Relaxed structures from a DFT study of gaseous AlH2Et; name: ethyldihydridoaluminium

They can include metastable forms and fragments. An ion may have rearranged or come apart. Learned potentials proposed many of the starting structures.

The cation of AlH2Et (1 Al, 2 C and 7 H atoms, charge +1, doublet), relaxed in ωB97X-D3(BJ):
10
pbc="F F F"
Al -1.245 -0.59 0.863
H -0.729 -1.938 1.44
H -2.461 0.277 0.432
C 0.554 0.026 -0.939
C 0.558 0.622 0.433
H -0.303 0.324 -1.552
H 0.705 -1.059 -0.957
H 1.441 0.443 -1.451
H 0.208 1.645 0.564
H 1.272 0.251 1.167

The anion of AlH2Et (1 Al, 2 C and 7 H atoms, charge -1, doublet), relaxed in ωB97X-D3(BJ):
10
pbc="F F F"
Al -1.25 0.461 1.212
H -2.545 -0.209 0.459
H -1.211 2.084 0.974
C 0.661 -0.179 -0.963
C 0.463 -0.383 0.547
H 0.688 0.888 -1.213
H 1.588 -0.629 -1.354
H -0.173 -0.611 -1.528
H 1.321 0.038 1.09
H 0.459 -1.458 0.776
